Relaxed crystal structures

Na2Pt(BO3)2 (R-3), relaxed in r2SCAN:
{"group": "R-3", "cell": {"a": 4.885, "c": 16.325}, "sites": [["Na", "6c", 0, 0, 0.1879], ["Pt", "3a", 0, 0, 0], ["B", "6c", 0, 0, 0.4009], ["O", "18f", 0.0312, 0.4104, 0.2602]]}

Li2PtO2 (Immm), relaxed in PBEsol:
{"group": "Immm", "cell": {"a": 3.801, "b": 3.074, "c": 8.879}, "sites": [["Pt", "2b", 0, 0.5, 0.5], ["Li", "4j", 0.5, 0, 0.3111], ["O", "4i", 0, 0, 0.3497]]}

PtTiO4 (I41md), relaxed in PBEsol:
{"group": "I4_1md", "cell": {"a": 6.487, "c": 6.059}, "sites": [["Pt", "4a", 0, 0, 0], ["Ti", "4a", 0, 0, 0.5064], ["O", "8b", 0, 0.1945, 0.261], ["O", "8b", 0, 0.1948, 0.7455]]}
